Relaxed structures from a DFT study of interstitial H in amorphous In-Ga oxide (In:Ga = 1:5)

They can include metastable forms and reference structures, such as a clean host or a free molecule. Learned potentials proposed many of the starting structures, and made any amorphous part.

A periodic cell (Ga60HIn12O108, charge +1), relaxed in r2SCAN:
181
Lattice="12.9709 0 0 0 12.9709 0 0 0 12.9709" pbc="T T T"
O 8.422 0.264 0.032
O 5.887 1.763 0.039
O 7.528 8.255 0.145
O 5.859 10.961 0.077
Ga 6.565 12.818 0.141
O 9.226 10.686 0.216
Ga 0.21 3.065 0.307
O 12.83 6.215 0.317
Ga 11.856 7.776 0.347
O 12.801 9.358 0.349
Ga 4.051 1.194 0.416
O 6.261 5.278 0.38
O 2.428 7.565 0.393
O 0.051 11.85 0.532
Ga 9.056 1.948 0.612
Ga 4.693 6.267 0.572
O 2.875 12.827 0.608
Ga 1.148 0.327 0.686
O 10.203 5.487 0.686
O 1.67 4.181 0.751
O 7.994 3.366 1.072
In 5.924 3.42 1.48
O 11.932 3.677 1.536
O 0.419 1.654 1.725
Ga 4.999 10.995 1.706
O 5.422 12.823 1.759
O 3.892 2.328 1.908
Ga 11.886 5.512 1.91
Ga 0.031 10.507 1.931
Ga 9.588 10.719 2.004
O 4.307 4.961 2.133
O 5.019 7.448 2.077
O 11.314 7.49 2.129
O 9.914 1.764 2.24
Ga 2.792 3.802 2.202
In 8.922 4.845 2.195
In 2.753 8.251 2.337
In 7.022 8.31 2.253
O 3.476 10.221 2.424
Ga 11.77 2.12 2.595
O 11.298 10.74 2.67
O 8.295 6.738 2.797
O 8.939 9.228 2.836
O 6.287 10.221 2.811
O 0.889 9.074 2.859
O 1.01 11.752 3.042
O 8.715 12.065 2.98
O 0.384 6.046 3.052
O 6.291 2.428 3.273
O 11.512 0.441 3.519
In 4.921 0.934 3.519
O 10.636 5.295 3.488
Ga 9.847 7.658 3.534
Ga 4.776 6.324 3.625
Ga 12.764 7.759 3.609
Ga 9.673 0.53 3.74
O 3.021 6.862 3.828
Ga 2.557 11.087 3.804
Ga 7.301 11.262 3.928
O 2.138 3.948 3.962
O 7.846 4.516 4.024
Ga 0.13 12.905 4.19
O 12.119 2.886 4.284
O 3.597 12.492 4.327
Ga 1.586 5.763 4.538
O 6.253 7.459 4.525
O 11.303 8.441 4.503
O 1.333 1.225 4.588
Ga 7.306 2.938 4.681
In 10.962 10.465 4.743
O 6.367 12.677 4.699
O 8.743 1.7 4.856
Ga 11.311 4.396 4.912
Ga 7.586 6.151 4.858
O 5.059 5.147 5.028
O 3.95 2.075 5.064
Ga 0.848 2.939 5.114
O 0.73 7.285 5.231
O 9.124 7.146 5.284
O 7.836 10.261 5.366
Ga 3.844 3.825 5.487
O 2.184 10.318 5.453
O 12.446 11.775 5.54
O 9.78 12.323 5.572
Ga 2.893 0.66 5.674
O 0.037 4.758 5.706
O 2.602 5.188 6.165
O 6.709 2.283 6.348
In 6.669 8.791 6.295
Ga 8.056 0.936 6.403
O 5.192 10.35 6.426
Ga 5.728 12.12 6.356
O 10.355 4.239 6.531
O 7.751 5.499 6.634
Ga 1.376 8.202 6.63
O 10.292 9.894 6.622
O 3.21 8.153 6.749
Ga 3.476 9.977 6.801
Ga 0.855 11.103 6.845
O 1.723 12.75 6.761
O 1.577 2.633 6.872
Ga 9.538 6.083 6.867
O 0.002 9.4 6.915
Ga 8.748 10.97 6.933
Ga 11.14 12.649 6.872
O 4.316 0.088 7.029
O 11.693 1.467 7.03
In 4.237 6.325 6.952
O 11.309 6.754 7.015
O 7.365 12.413 7.237
Ga 12.797 5.717 7.29
Ga 11.351 8.572 7.292
O 4.425 3.821 7.352
Ga 10.464 2.719 7.608
O 5.868 7.392 7.597
O 9.03 1.53 7.861
Ga 5.881 2.872 7.925
In 0.647 1.024 7.984
O 7.764 9.749 7.973
O 0.916 7.036 8.051
O 2.212 10.374 8.085
O 12.563 12.04 8.076
In 2.388 4.081 8.167
O 9.918 11.958 8.253
In 7.159 6.103 8.604
O 9.154 6.709 8.646
O 0.068 4.54 8.709
Ga 3.964 0.219 8.845
O 7.134 3.959 8.792
O 3.376 5.834 8.864
O 11.152 8.786 9.146
O 5.195 1.618 9.175
H 12.843 2.977 9.308
Ga 8.926 0.282 9.376
O 2.278 0.814 9.368
O 10.303 3.168 9.431
In 11.558 10.84 9.411
Ga 2.079 6.93 9.51
O 12.819 2.057 9.687
Ga 7.694 10.097 9.735
O 4.011 11.558 9.695
Ga 8.475 3.257 9.852
Ga 2.425 10.435 9.972
Ga 10.113 7.518 10.099
O 2.336 3.579 10.192
O 2.632 8.489 10.243
O 7.78 1.612 10.307
Ga 12.631 5.18 10.431
O 8.337 11.715 10.405
O 0.629 10.734 10.473
O 10.359 0.491 10.641
O 6.623 6.524 10.61
O 8.585 8.712 10.647
O 6.092 9.708 10.588
O 10.941 5.87 10.668
Ga 1.903 1.858 10.824
Ga 11.231 2.147 10.824
Ga 5.973 1.713 10.928
O 1.13 6.165 10.933
O 5.611 3.661 11.049
O 8.525 4.499 11.233
Ga 3.792 3.905 11.31
Ga 4.983 11.113 11.307
O 11.049 11.023 11.393
O 5.702 12.872 11.412
Ga 6.478 8.138 11.548
O 12.258 3.801 11.642
Ga 6.805 4.994 11.632
O 3.305 10.353 11.817
Ga 9.539 12.097 11.842
O 3.494 2.107 11.854
Ga 3.27 8.536 11.985
Ga 10.286 4.631 12.065
O 10.573 8.063 12.059
Ga 12.751 10.724 12.079
O 0.708 1.53 12.183
O 10.176 2.671 12.301
O 3.5 5.399 12.318
O 4.878 7.78 12.378
Ga 9.072 8.99 12.454
Ga 1.642 5.906 12.775

A periodic cell (Ga60HIn12O108, charge +1), relaxed in HSE06:
181
Lattice="12.9709 0 0 0 12.9709 0 0 0 12.9709" pbc="T T T"
O 8.411 0.272 0.029
O 5.878 1.771 0.039
O 7.523 8.271 0.134
O 5.845 10.985 0.078
Ga 6.552 12.834 0.142
O 9.246 10.691 0.215
Ga 0.214 3.061 0.311
O 12.831 6.22 0.326
Ga 4.044 1.214 0.413
O 6.252 5.246 0.359
O 2.436 7.566 0.395
Ga 11.838 7.765 0.353
O 12.758 9.36 0.358
O 0.081 11.834 0.533
Ga 9.063 1.948 0.618
Ga 4.702 6.251 0.576
O 2.878 12.844 0.602
Ga 1.15 0.328 0.671
O 10.2 5.469 0.691
O 1.667 4.184 0.761
O 8.004 3.35 1.128
In 5.932 3.41 1.484
O 11.939 3.665 1.536
O 0.407 1.638 1.713
Ga 5.008 11.003 1.714
O 5.426 12.827 1.77
O 3.892 2.337 1.906
Ga 11.885 5.497 1.913
Ga 0.022 10.505 1.937
Ga 9.592 10.718 2.008
O 4.321 4.959 2.134
O 5.042 7.436 2.073
O 11.304 7.47 2.132
O 9.94 1.716 2.223
Ga 2.802 3.813 2.202
In 8.923 4.855 2.206
In 7.03 8.306 2.236
In 2.754 8.26 2.329
O 3.49 10.218 2.441
Ga 11.778 2.113 2.602
O 11.295 10.754 2.684
O 8.291 6.74 2.794
O 0.889 9.063 2.835
O 8.94 9.217 2.806
O 6.3 10.212 2.794
O 8.716 12.049 2.991
O 0.372 6.04 3.062
O 1.001 11.736 3.064
O 6.261 2.442 3.288
In 4.914 0.936 3.521
O 10.639 5.255 3.477
Ga 9.85 7.67 3.521
O 11.519 0.454 3.558
Ga 4.782 6.332 3.626
Ga 12.767 7.755 3.601
Ga 9.68 0.513 3.738
O 3.023 6.863 3.798
Ga 2.558 11.09 3.807
Ga 7.297 11.25 3.928
O 2.143 3.954 3.961
O 7.843 4.517 4.032
Ga 0.137 12.903 4.204
O 12.141 2.893 4.282
O 3.583 12.505 4.317
Ga 1.59 5.769 4.534
O 6.264 7.456 4.541
O 11.312 8.461 4.475
O 1.332 1.224 4.605
Ga 7.309 2.933 4.673
O 6.34 12.652 4.684
O 8.724 1.671 4.843
In 10.994 10.469 4.76
Ga 11.323 4.393 4.911
Ga 7.603 6.157 4.858
O 5.041 5.164 5.035
O 3.942 2.078 5.071
Ga 0.861 2.946 5.112
O 0.745 7.298 5.215
O 9.165 7.113 5.257
O 7.818 10.249 5.368
Ga 3.846 3.831 5.488
O 2.189 10.333 5.46
O 12.458 11.776 5.557
O 9.797 12.297 5.574
Ga 2.894 0.656 5.675
O 0.037 4.771 5.708
O 2.602 5.189 6.161
In 6.644 8.799 6.303
Ga 8.051 0.946 6.41
O 6.72 2.298 6.352
O 5.182 10.348 6.438
Ga 5.728 12.112 6.351
O 10.371 4.238 6.532
O 7.774 5.526 6.638
Ga 1.37 8.196 6.629
O 10.29 9.876 6.615
O 3.202 8.152 6.74
Ga 3.468 9.972 6.802
O 1.724 12.76 6.775
O 1.557 2.649 6.882
Ga 9.556 6.091 6.863
O 0.009 9.402 6.922
Ga 8.753 10.962 6.918
Ga 0.864 11.108 6.861
Ga 11.141 12.643 6.882
O 4.317 0.074 7.029
O 11.69 1.457 7.043
In 4.223 6.329 6.954
O 11.318 6.767 7.029
O 7.371 12.412 7.209
Ga 12.793 5.712 7.298
Ga 11.361 8.581 7.313
O 4.419 3.822 7.351
Ga 10.469 2.719 7.607
O 5.867 7.374 7.584
O 9.04 1.523 7.854
Ga 5.878 2.883 7.924
In 0.643 1.032 7.984
O 0.913 7.034 8.047
O 7.754 9.762 7.968
O 2.22 10.374 8.093
O 12.566 12.038 8.087
In 2.393 4.08 8.162
O 9.924 11.951 8.253
In 7.176 6.116 8.593
O 9.163 6.72 8.646
O 0.06 4.549 8.72
Ga 3.954 0.219 8.839
O 7.132 3.973 8.785
O 3.355 5.837 8.849
O 5.191 1.617 9.161
O 11.158 8.801 9.16
H 12.84 2.979 9.313
Ga 8.936 0.283 9.372
O 2.274 0.828 9.362
O 10.289 3.168 9.425
In 11.567 10.848 9.422
Ga 2.061 6.923 9.513
O 12.807 2.061 9.682
Ga 7.696 10.103 9.73
O 3.994 11.572 9.711
Ga 8.466 3.259 9.846
Ga 2.424 10.425 9.981
Ga 10.115 7.526 10.105
O 2.348 3.576 10.177
O 2.622 8.475 10.248
O 7.77 1.615 10.281
Ga 12.62 5.174 10.441
O 8.341 11.72 10.398
O 0.63 10.719 10.488
O 10.345 0.507 10.646
O 6.638 6.529 10.598
O 8.592 8.728 10.642
O 6.1 9.717 10.595
O 10.934 5.87 10.68
Ga 1.908 1.864 10.819
Ga 11.219 2.159 10.819
Ga 5.97 1.711 10.91
O 1.124 6.152 10.938
O 5.601 3.658 11.029
O 8.509 4.487 11.235
Ga 3.788 3.908 11.307
Ga 4.98 11.121 11.308
O 11.059 11.057 11.389
O 5.697 12.884 11.414
Ga 6.475 8.139 11.541
O 12.251 3.792 11.642
Ga 6.79 4.992 11.608
O 3.317 10.331 11.808
Ga 9.53 12.106 11.84
O 3.488 2.119 11.853
Ga 3.279 8.519 11.978
Ga 10.268 4.631 12.066
O 10.557 8.059 12.066
Ga 12.744 10.717 12.087
O 0.721 1.54 12.18
O 10.161 2.679 12.296
O 3.494 5.39 12.328
O 4.881 7.754 12.366
Ga 9.066 9.004 12.448
Ga 1.639 5.908 12.782

A periodic cell (Ga60HIn12O108, net moment 1 μB), relaxed in r2SCAN:
181
Lattice="12.9709 0 0 0 12.9709 0 0 0 12.9709" pbc="T T T"
O 8.387 0.283 0.003
O 5.833 1.753 0.017
O 5.85 10.965 0.046
Ga 0.235 3.289 0.14
O 7.549 8.261 0.104
Ga 6.537 12.827 0.13
O 9.241 10.686 0.24
O 6.287 5.27 0.339
O 12.868 6.181 0.309
O 2.439 7.612 0.338
Ga 11.865 7.722 0.312
O 12.814 9.313 0.302
H 11.157 12.732 0.315
Ga 3.99 1.225 0.372
Ga 9.092 1.954 0.52
Ga 4.727 6.262 0.526
O 0.088 11.815 0.501
O 1.733 4.245 0.727
O 10.283 5.341 0.652
O 2.894 12.811 0.687
Ga 1.164 0.317 0.819
O 7.992 3.347 0.988
In 5.933 3.402 1.454
O 12.118 3.563 1.55
Ga 5.003 10.995 1.682
O 5.478 12.797 1.788
O 3.87 2.324 1.895
Ga 11.888 5.429 1.884
Ga 0.06 10.424 1.884
O 5.021 7.438 2.042
Ga 9.615 10.728 2.041
In 8.906 4.813 2.144
O 4.35 4.949 2.11
O 11.31 7.417 2.084
O 0.407 1.204 2.212
O 9.907 1.799 2.176
Ga 2.815 3.822 2.197
In 7.03 8.301 2.208
In 2.795 8.236 2.299
O 3.489 10.211 2.423
Ga 11.745 2.056 2.594
O 8.329 6.729 2.701
O 11.344 10.672 2.656
O 0.893 8.974 2.815
O 8.931 9.217 2.791
O 6.279 10.196 2.787
O 0.38 5.96 3.035
O 8.694 12.066 2.974
O 0.997 11.606 3.067
O 6.279 2.411 3.245
O 10.637 5.152 3.416
In 4.899 0.928 3.512
Ga 9.838 7.677 3.467
O 11.372 0.391 3.587
Ga 4.793 6.305 3.605
Ga 12.775 7.655 3.554
Ga 9.579 0.58 3.703
O 3.022 6.823 3.773
Ga 2.585 11.078 3.812
Ga 0.17 0.078 3.9
O 7.742 4.537 3.944
Ga 7.269 11.264 3.902
O 2.154 3.919 3.95
O 12.128 2.821 4.29
O 3.571 12.503 4.341
O 11.332 8.357 4.44
Ga 1.606 5.717 4.513
O 6.267 7.453 4.483
O 1.343 1.19 4.73
Ga 7.256 2.958 4.673
O 6.361 12.68 4.691
O 8.74 1.808 4.8
Ga 7.588 6.148 4.832
In 11.374 10.373 4.753
Ga 11.313 4.335 4.888
O 5.041 5.15 5.036
O 3.965 2.072 5.079
Ga 0.849 2.915 5.15
O 9.154 7.106 5.203
O 0.74 7.237 5.23
O 7.797 10.286 5.352
Ga 3.837 3.815 5.52
O 2.203 10.32 5.464
O 12.496 11.951 5.489
O 0.038 4.75 5.647
Ga 2.899 0.663 5.737
O 9.62 12.536 5.718
O 2.587 5.189 6.155
O 6.742 2.268 6.341
In 6.664 8.819 6.296
Ga 8.19 0.934 6.379
Ga 5.781 12.173 6.386
O 10.361 4.259 6.509
Ga 1.427 8.346 6.489
O 10.317 9.96 6.492
O 5.215 10.399 6.477
O 7.782 5.5 6.598
O 3.271 8.184 6.626
O 12.915 9.488 6.628
Ga 9.576 6.098 6.82
Ga 3.507 10.009 6.833
Ga 0.855 11.194 6.825
Ga 11.162 12.716 6.813
O 1.604 2.637 6.899
In 4.225 6.333 6.938
Ga 8.774 11.023 6.865
O 1.815 12.766 6.936
O 4.358 0.129 7.032
O 11.322 6.826 6.973
O 11.73 1.518 7.078
Ga 12.897 5.887 7.136
Ga 11.353 8.643 7.261
O 7.383 12.467 7.29
O 4.427 3.841 7.374
Ga 10.512 2.77 7.628
O 5.885 7.386 7.57
O 9.04 1.61 7.896
Ga 5.894 2.864 7.895
O 7.832 9.76 7.932
O 0.922 7.258 7.97
O 12.545 12.044 8.036
In 0.643 1.08 8.092
O 2.145 10.279 8.053
In 2.331 4.105 8.199
O 9.924 11.969 8.245
O 0.156 4.709 8.554
In 7.184 6.091 8.564
O 9.168 6.739 8.591
Ga 3.959 0.242 8.842
O 7.148 3.955 8.782
O 3.327 5.883 8.824
O 11.151 8.855 9.098
O 5.224 1.62 9.155
Ga 8.892 0.256 9.353
O 2.337 0.861 9.421
O 10.367 3.186 9.449
Ga 2.044 7.016 9.437
In 11.502 10.937 9.405
O 4.015 11.53 9.621
Ga 7.724 10.101 9.695
Ga 8.509 3.22 9.801
Ga 2.422 10.449 9.939
O 12.926 1.754 9.955
Ga 10.134 7.538 10.046
O 2.25 3.632 10.236
O 2.683 8.526 10.206
O 7.786 1.606 10.314
Ga 12.669 5.187 10.274
O 0.634 10.755 10.441
O 8.341 11.695 10.419
O 6.111 9.701 10.541
O 10.325 0.441 10.609
O 10.973 5.891 10.583
O 6.656 6.51 10.576
O 8.611 8.717 10.621
Ga 11.295 2.054 10.746
Ga 1.711 1.885 10.827
Ga 5.974 1.713 10.9
O 1.104 6.254 10.873
O 5.585 3.651 11.04
O 8.549 4.467 11.194
Ga 3.752 3.879 11.302
Ga 4.998 11.112 11.256
O 11.043 10.965 11.396
O 5.687 12.872 11.38
Ga 6.514 8.133 11.503
O 12.309 3.9 11.57
Ga 6.821 4.965 11.586
O 3.406 2.108 11.834
O 3.32 10.382 11.797
Ga 3.315 8.564 11.945
Ga 9.56 12.11 11.871
Ga 10.34 4.614 11.955
O 10.571 8.027 12.043
Ga 12.763 10.691 12.041
O 10.278 2.646 12.24
O 3.522 5.43 12.264
O 4.913 7.79 12.347
Ga 9.099 9.011 12.433
O 0.769 1.639 12.48
Ga 1.675 5.965 12.695

A periodic cell (Ga60HIn12O108, net moment 1 μB), relaxed in HSE06:
181
Lattice="12.9709 0 0 0 12.9709 0 0 0 12.9709" pbc="T T T"
O 5.821 1.763 0.025
Ga 0.238 3.288 0.141
O 7.541 8.274 0.095
O 5.833 10.992 0.052
Ga 6.522 12.846 0.139
O 9.255 10.689 0.23
O 6.28 5.235 0.318
O 12.867 6.187 0.314
O 2.451 7.611 0.341
Ga 11.844 7.711 0.313
O 12.758 9.314 0.306
Ga 3.978 1.259 0.365
H 11.134 12.826 0.358
Ga 9.102 1.95 0.518
Ga 4.736 6.244 0.528
O 0.152 11.783 0.503
O 1.726 4.253 0.738
O 10.283 5.324 0.654
O 2.911 12.835 0.699
Ga 1.173 0.312 0.815
O 8.009 3.324 1.052
In 5.942 3.394 1.459
O 12.125 3.551 1.55
Ga 5.017 11.004 1.698
O 5.506 12.797 1.818
O 3.867 2.339 1.893
Ga 11.893 5.417 1.886
Ga 0.055 10.426 1.884
O 5.045 7.429 2.035
Ga 9.618 10.722 2.033
O 9.95 1.726 2.143
O 4.365 4.952 2.107
O 11.302 7.399 2.084
O 0.383 1.16 2.211
Ga 2.825 3.84 2.197
In 8.912 4.824 2.153
In 7.041 8.298 2.197
In 2.805 8.245 2.291
O 3.508 10.208 2.445
Ga 11.761 2.055 2.614
O 8.325 6.728 2.698
O 11.342 10.709 2.662
O 0.9 8.966 2.774
O 8.943 9.202 2.761
O 6.298 10.186 2.777
O 0.372 5.957 3.043
O 8.702 12.045 2.986
O 0.985 11.585 3.1
O 6.238 2.438 3.266
O 10.643 5.124 3.404
In 4.893 0.932 3.518
Ga 9.851 7.677 3.454
Ga 12.788 7.661 3.539
Ga 4.802 6.312 3.604
O 11.378 0.443 3.683
Ga 9.584 0.566 3.685
O 3.03 6.826 3.745
Ga 2.585 11.078 3.82
Ga 0.172 0.07 3.913
O 2.161 3.933 3.949
Ga 7.267 11.256 3.907
O 7.759 4.534 3.956
O 12.163 2.856 4.287
O 3.561 12.514 4.33
O 11.348 8.383 4.407
Ga 1.611 5.73 4.513
O 6.283 7.45 4.495
O 1.342 1.194 4.728
Ga 7.26 2.954 4.669
O 6.342 12.659 4.691
O 8.713 1.772 4.774
Ga 7.609 6.152 4.828
In 11.373 10.378 4.754
Ga 11.335 4.354 4.889
O 5.033 5.163 5.037
O 3.954 2.074 5.088
Ga 0.87 2.925 5.144
O 9.197 7.072 5.175
O 0.766 7.27 5.196
O 7.786 10.272 5.353
Ga 3.846 3.821 5.52
O 2.208 10.328 5.473
O 12.49 11.933 5.507
Ga 2.893 0.657 5.732
O 0.046 4.783 5.655
O 9.614 12.52 5.736
O 2.595 5.192 6.15
O 6.754 2.275 6.342
In 6.643 8.823 6.301
Ga 8.189 0.919 6.369
Ga 5.776 12.163 6.388
O 10.381 4.26 6.509
Ga 1.423 8.34 6.491
O 10.318 9.947 6.483
O 5.208 10.392 6.487
O 7.804 5.527 6.6
O 3.263 8.185 6.635
O 12.927 9.487 6.658
Ga 9.592 6.103 6.817
Ga 3.499 10.007 6.835
Ga 0.857 11.197 6.841
Ga 11.16 12.706 6.82
O 1.577 2.656 6.906
In 4.214 6.338 6.94
Ga 8.776 11.013 6.86
O 1.795 12.782 6.931
O 4.342 0.101 7.032
O 11.33 6.839 6.98
O 11.722 1.505 7.093
Ga 12.885 5.878 7.161
Ga 11.361 8.653 7.274
O 7.378 12.461 7.278
O 4.426 3.841 7.371
Ga 10.506 2.764 7.619
O 5.887 7.367 7.554
O 9.043 1.598 7.877
Ga 5.894 2.869 7.89
O 7.819 9.761 7.927
O 0.925 7.247 7.965
O 12.545 12.042 8.049
In 0.634 1.087 8.091
O 2.158 10.297 8.063
In 2.332 4.107 8.19
O 9.93 11.955 8.25
O 0.158 4.717 8.575
In 7.199 6.099 8.552
O 9.177 6.741 8.593
Ga 3.944 0.243 8.837
O 7.149 3.967 8.773
O 3.314 5.881 8.812
O 5.216 1.617 9.137
O 11.149 8.863 9.107
Ga 8.891 0.255 9.334
O 2.326 0.874 9.411
O 10.351 3.178 9.437
Ga 2.036 7.008 9.439
In 11.511 10.936 9.413
O 3.999 11.547 9.646
Ga 7.714 10.1 9.689
Ga 8.5 3.22 9.796
Ga 2.421 10.44 9.95
O 12.915 1.747 9.96
Ga 10.133 7.541 10.05
O 2.257 3.628 10.217
O 2.679 8.514 10.207
O 7.771 1.607 10.283
Ga 12.666 5.188 10.293
O 8.328 11.697 10.399
O 0.634 10.73 10.452
O 10.293 0.457 10.61
O 10.968 5.887 10.592
O 6.671 6.511 10.564
O 8.61 8.728 10.615
O 6.112 9.708 10.552
Ga 11.28 2.054 10.735
Ga 1.703 1.892 10.818
Ga 5.967 1.709 10.877
O 1.106 6.248 10.879
O 5.575 3.644 11.019
O 8.536 4.449 11.2
Ga 3.746 3.882 11.292
Ga 4.992 11.121 11.264
O 11.053 11.016 11.393
O 5.678 12.887 11.389
Ga 6.51 8.129 11.497
O 12.31 3.898 11.577
Ga 6.806 4.958 11.56
O 3.396 2.12 11.825
O 3.329 10.36 11.792
Ga 9.528 12.111 11.848
Ga 3.324 8.546 11.937
Ga 10.33 4.61 11.956
O 10.55 8.02 12.044
Ga 12.759 10.688 12.048
O 10.271 2.651 12.23
O 3.518 5.417 12.274
O 4.914 7.761 12.332
Ga 9.089 9.017 12.425
O 0.784 1.643 12.485
Ga 1.674 5.969 12.705
O 8.377 0.287 12.965

A periodic cell (Ga60HIn12O108, charge -1), relaxed in r2SCAN:
181
Lattice="12.9709 0 0 0 12.9709 0 0 0 12.9709" pbc="T T T"
O 8.292 0.334 0.021
O 5.794 1.782 0.012
O 5.824 10.966 0.044
Ga 0.247 3.269 0.135
O 7.567 8.276 0.09
Ga 6.517 12.828 0.128
H 10.773 -0.001 0.213
O 6.285 5.277 0.331
O 12.867 6.163 0.306
O 2.457 7.606 0.334
Ga 11.828 7.685 0.299
O 12.793 9.252 0.299
O 9.23 10.69 0.273
Ga 3.976 1.253 0.365
Ga 9.102 1.928 0.538
Ga 4.732 6.273 0.516
O 0.267 11.694 0.494
O 1.74 4.24 0.721
O 10.292 5.329 0.653
O 2.914 12.829 0.702
Ga 1.163 0.287 0.799
O 7.996 3.355 0.971
In 5.945 3.405 1.45
O 12.133 3.543 1.545
Ga 5 11 1.686
O 5.485 12.795 1.799
O 3.864 2.328 1.908
Ga 11.894 5.405 1.882
Ga 0.086 10.392 1.872
O 5.032 7.443 2.039
Ga 9.639 10.731 2.048
O 4.357 4.955 2.106
O 11.308 7.391 2.086
O 0.395 1.167 2.197
O 9.875 1.878 2.236
Ga 2.821 3.829 2.194
In 8.916 4.791 2.151
In 7.056 8.31 2.178
In 2.816 8.231 2.295
O 3.491 10.21 2.434
Ga 11.736 2.032 2.58
O 8.332 6.722 2.698
O 11.37 10.647 2.656
O 0.911 8.947 2.81
O 8.941 9.222 2.818
O 6.283 10.19 2.779
O 0.39 5.943 3.029
O 8.709 12.064 2.991
O 0.979 11.57 3.115
O 6.272 2.418 3.251
O 10.646 5.13 3.415
In 4.889 0.928 3.503
Ga 12.778 7.638 3.538
Ga 9.843 7.674 3.465
O 11.36 0.378 3.572
Ga 4.808 6.306 3.605
Ga 9.571 0.59 3.722
O 3.032 6.817 3.773
Ga 2.582 11.069 3.826
Ga 0.159 0.065 3.893
O 2.157 3.914 3.947
Ga 7.273 11.261 3.892
O 7.743 4.536 3.95
O 12.135 2.805 4.281
O 11.345 8.339 4.434
O 3.57 12.494 4.351
Ga 1.613 5.71 4.51
O 6.265 7.445 4.493
O 1.34 1.178 4.721
Ga 7.253 2.956 4.68
O 6.347 12.673 4.672
O 8.736 1.818 4.827
Ga 7.595 6.151 4.831
In 11.396 10.354 4.75
Ga 11.313 4.312 4.889
O 5.04 5.142 5.036
O 3.959 2.065 5.077
Ga 0.851 2.904 5.14
O 9.167 7.094 5.199
O 0.744 7.226 5.229
O 7.781 10.286 5.354
Ga 3.84 3.807 5.52
O 2.198 10.299 5.473
O 12.479 11.954 5.503
O 0.037 4.742 5.643
Ga 2.891 0.657 5.739
O 9.608 12.55 5.718
O 2.588 5.182 6.152
O 6.732 2.268 6.348
In 6.661 8.826 6.315
Ga 8.189 0.937 6.407
Ga 5.77 12.175 6.368
O 10.363 4.252 6.51
Ga 1.429 8.354 6.474
O 10.303 9.948 6.471
O 5.205 10.4 6.475
O 7.787 5.506 6.6
O 3.275 8.178 6.625
O 12.905 9.486 6.616
Ga 9.584 6.095 6.821
Ga 3.503 10.005 6.842
Ga 0.838 11.188 6.843
Ga 11.15 12.711 6.817
O 1.606 2.627 6.888
In 4.228 6.328 6.933
Ga 8.765 11.023 6.862
O 1.806 12.756 6.935
O 4.351 0.132 7.032
O 11.324 6.834 6.979
O 11.725 1.514 7.075
Ga 12.9 5.899 7.121
Ga 11.342 8.655 7.279
O 7.364 12.462 7.273
O 4.425 3.836 7.375
Ga 10.505 2.761 7.636
O 5.885 7.381 7.573
O 9.034 1.607 7.924
Ga 5.894 2.865 7.904
O 7.826 9.772 7.946
O 0.927 7.268 7.96
In 0.639 1.073 8.09
O 2.137 10.268 8.053
O 12.535 12.042 8.052
In 2.323 4.104 8.186
O 9.91 11.96 8.224
O 0.162 4.722 8.544
In 7.193 6.092 8.567
O 9.175 6.735 8.595
Ga 3.97 0.242 8.847
O 7.155 3.955 8.778
O 3.325 5.881 8.815
O 11.134 8.87 9.106
O 5.235 1.618 9.162
Ga 8.912 0.232 9.422
O 2.346 0.867 9.414
O 10.375 3.208 9.446
Ga 2.042 7.014 9.43
In 11.451 10.982 9.441
O 4.012 11.524 9.61
Ga 7.749 10.164 9.715
Ga 8.518 3.219 9.801
O 12.948 1.804 9.932
Ga 2.418 10.446 9.94
Ga 10.13 7.542 10.058
O 2.256 3.645 10.22
O 2.695 8.517 10.198
O 7.799 1.615 10.337
Ga 12.669 5.177 10.271
O 0.643 10.746 10.432
O 10.422 0.43 10.529
O 6.118 9.725 10.534
O 8.402 11.707 10.47
O 10.979 5.883 10.585
O 6.644 6.518 10.567
O 8.588 8.72 10.612
Ga 11.309 2.062 10.743
Ga 1.713 1.897 10.815
Ga 5.988 1.718 10.913
O 1.102 6.254 10.867
O 5.585 3.662 11.022
O 8.545 4.493 11.174
Ga 3.756 3.893 11.288
Ga 4.993 11.114 11.253
O 11.06 10.887 11.421
O 5.64 12.888 11.387
Ga 6.54 8.153 11.485
O 12.321 3.887 11.569
Ga 6.818 4.974 11.578
O 3.379 2.138 11.837
O 3.317 10.376 11.788
Ga 3.33 8.559 11.935
Ga 10.327 4.606 11.952
O 10.529 7.994 12.037
Ga 12.786 10.637 12.04
Ga 9.825 12.252 12.101
O 10.251 2.656 12.217
O 3.523 5.439 12.256
O 4.933 7.799 12.337
Ga 9.107 9.073 12.404
O 0.766 1.618 12.466
Ga 1.673 5.966 12.692
